Relaxed surfaces of Pt5AgSi (P4/mmm)

Miller indices refer to the conventional cell with roughly a = 3.9 Å, c = 7.0 Å. A slab's termination, or an adsorbate's site, needn't be the most stable one. Unless it was free, the lattice is the bulk crystal's, which may come from another functional.

A (001) slab (4 Ag, 20 Pt and 4 Si atoms), relaxed in PBEsol with the first 10 atoms held:
28
Lattice="5.5276 0 0 0 5.5276 0 0 0 26.4046" pbc="T T F"
Pt 0 0 12.166
Ag 2.764 0 12.166
Ag 0 2.764 12.166
Pt 2.764 2.764 12.166
Pt 1.382 1.382 14.238
Pt 4.146 1.382 14.238
Pt 1.382 4.146 14.238
Pt 4.146 4.146 14.238
Si 0 0 15.685
Si 2.764 2.764 15.685
Pt 1.774 0.99 7.257
Pt 4.538 1.774 7.257
Pt 0.99 3.753 7.257
Pt 3.753 4.538 7.257
Si 0 0 8.575
Si 2.764 2.764 8.575
Pt 1.375 1.388 10.098
Pt 4.139 1.375 10.098
Pt 4.152 4.139 10.098
Pt 1.388 4.152 10.098
Pt 1.383 1.381 17.119
Pt 4.147 1.383 17.119
Pt 1.381 4.144 17.119
Pt 4.144 4.147 17.119
Pt 0 0 19.081
Pt 2.764 2.764 19.081
Ag 2.764 0 19.253
Ag 0 2.764 19.253

A (112) slab (5 Ag, 25 Pt and 5 Si atoms), relaxed in PBEsol:
35
Lattice="5.5276 0 0 0 8.9495 0 0 0 23.4808" pbc="T T F"
Pt 1.359 3.122 7.329
Pt 4.168 3.122 7.329
Ag 2.764 5.577 7.276
Si 2.764 1.095 7.421
Pt 0 5.578 7.425
Pt 1.383 8.015 7.583
Pt 4.145 8.015 7.583
Pt 1.376 1.349 9.389
Pt 4.151 1.349 9.389
Si 0 8.304 9.512
Ag 0 3.846 9.618
Pt 2.764 3.869 9.591
Pt 1.38 6.3 9.789
Pt 4.147 6.3 9.789
Pt 1.379 8.578 11.515
Pt 4.148 8.578 11.515
Pt 0 2.121 11.74
Ag 2.764 2.121 11.74
Si 2.764 6.596 11.74
Pt 1.379 4.614 11.966
Pt 4.148 4.614 11.966
Pt 1.38 6.893 13.692
Pt 4.147 6.893 13.692
Ag 0 0.397 13.863
Pt 2.764 0.374 13.89
Si 0 4.888 13.969
Pt 1.376 2.893 14.092
Pt 4.151 2.893 14.092
Pt 1.383 5.178 15.898
Pt 4.145 5.178 15.898
Si 2.764 3.148 16.059
Pt 0 7.615 16.056
Pt 1.359 1.121 16.152
Pt 4.168 1.121 16.152
Ag 2.764 7.615 16.205

A (111) slab (8 Ag, 40 Pt and 8 Si atoms), relaxed in PBEsol:
56
Lattice="5.5276 0 0 0 15.1233 0 0 0 24.6902" pbc="T T F"
Si 0 2.929 7.783
Pt 1.421 1.119 7.881
Pt 4.106 1.119 7.881
Pt 1.413 9.013 8.239
Pt 4.114 9.013 8.239
Ag 0 13.895 8.287
Ag 2.764 6.656 8.365
Pt 2.764 13.932 8.527
Pt 0 6.715 8.567
Pt 1.392 4.345 8.952
Pt 4.135 4.345 8.952
Pt 1.429 11.612 9.028
Pt 4.098 11.612 9.028
Si 2.764 2.294 9.54
Si 0 9.847 9.919
Pt 1.399 0.361 10.472
Pt 4.129 0.361 10.472
Pt 1.377 7.951 10.738
Pt 4.15 7.951 10.738
Pt 0 13.071 10.955
Ag 0 5.546 11.134
Pt 2.764 5.588 11.06
Ag 2.764 13.035 11.092
Pt 1.399 3.1 11.409
Pt 4.129 3.1 11.409
Pt 1.394 10.665 11.683
Pt 4.133 10.665 11.683
Si 0 1.272 12.19
Si 2.764 8.801 12.5
Pt 1.369 14.531 13.008
Pt 4.158 14.531 13.008
Pt 1.365 6.972 13.281
Pt 4.163 6.972 13.281
Pt 0 4.485 13.63
Ag 2.764 4.527 13.556
Ag 0 12.161 13.598
Pt 2.764 12.125 13.735
Pt 1.386 2.121 13.952
Pt 4.141 2.121 13.952
Pt 1.365 9.711 14.219
Pt 4.163 9.711 14.219
Si 2.764 0.226 14.771
Si 0 7.778 15.15
Pt 1.371 5.727 15.738
Pt 4.156 5.727 15.738
Pt 1.334 13.584 15.662
Pt 4.193 13.584 15.662
Pt 2.764 3.358 16.123
Pt 0 11.264 16.164
Ag 0 3.417 16.325
Ag 2.764 11.301 16.403
Pt 1.351 1.059 16.451
Pt 4.177 1.059 16.451
Pt 1.343 8.954 16.809
Pt 4.185 8.954 16.809
Si 2.764 7.143 16.908

A (113) slab (12 Ag, 60 Pt and 12 Si atoms), relaxed in PBEsol:
84
Lattice="5.5276 0 0 0 21.7519 0 0 0 25.1316" pbc="T T F"
Ag 2.764 0.136 7.243
Pt 0 0.306 7.337
Pt 1.38 2.518 7.946
Pt 4.148 2.518 7.946
Pt 1.381 13.375 8.006
Pt 4.147 13.375 8.006
Si 2.764 4.485 8.135
Si 0 15.322 8.181
Pt 1.349 6.417 8.441
Pt 4.178 6.417 8.441
Pt 1.413 17.26 8.439
Pt 4.114 17.26 8.439
Ag 0 19.656 8.746
Ag 2.764 8.796 8.838
Pt 2.764 19.616 8.888
Pt 0 8.743 9.014
Pt 1.366 11.085 9.582
Pt 4.162 11.085 9.582
Pt 1.377 0.233 9.699
Pt 4.151 0.233 9.699
Si 0 2.264 9.89
Si 2.764 13.063 9.899
Pt 1.373 4.268 10.135
Pt 4.155 4.268 10.135
Pt 1.4 15.142 10.175
Pt 4.127 15.142 10.175
Ag 0 6.679 10.843
Pt 2.764 6.717 10.797
Pt 0 17.568 10.792
Ag 2.764 17.566 10.817
Pt 1.37 19.913 11.448
Pt 4.158 19.913 11.448
Pt 1.396 9.071 11.49
Pt 4.132 9.071 11.49
Si 0 11.047 11.59
Si 2.764 0.136 11.686
Pt 1.388 2.132 11.871
Pt 4.14 2.132 11.871
Pt 1.374 13.017 11.875
Pt 4.154 13.017 11.875
Pt 0 4.531 12.546
Ag 2.764 4.557 12.552
Ag 0 15.429 12.58
Pt 2.764 15.455 12.585
Pt 1.39 6.969 13.256
Pt 4.138 6.969 13.256
Pt 1.376 17.854 13.261
Pt 4.152 17.854 13.261
Si 0 19.85 13.446
Si 2.764 8.939 13.542
Pt 1.368 10.915 13.641
Pt 4.159 10.915 13.641
Pt 1.394 0.073 13.683
Pt 4.133 0.073 13.683
Ag 0 2.42 14.315
Pt 2.764 2.418 14.34
Pt 0 13.269 14.335
Ag 2.764 13.307 14.289
Pt 1.364 4.844 14.956
Pt 4.164 4.844 14.956
Pt 1.391 15.718 14.996
Pt 4.137 15.718 14.996
Si 0 6.923 15.232
Si 2.764 17.722 15.242
Pt 1.387 19.753 15.433
Pt 4.141 19.753 15.433
Pt 1.398 8.901 15.55
Pt 4.13 8.901 15.55
Pt 2.764 11.243 16.117
Pt 0 0.37 16.244
Ag 0 11.19 16.294
Ag 2.764 0.33 16.385
Pt 1.351 2.726 16.693
Pt 4.177 2.726 16.693
Pt 1.415 13.569 16.69
Pt 4.113 13.569 16.69
Si 2.764 4.664 16.95
Si 0 15.501 16.997
Pt 1.383 6.611 17.126
Pt 4.145 6.611 17.126
Pt 1.384 17.468 17.185
Pt 4.144 17.468 17.185
Pt 2.764 19.68 17.794
Ag 0 19.85 17.888
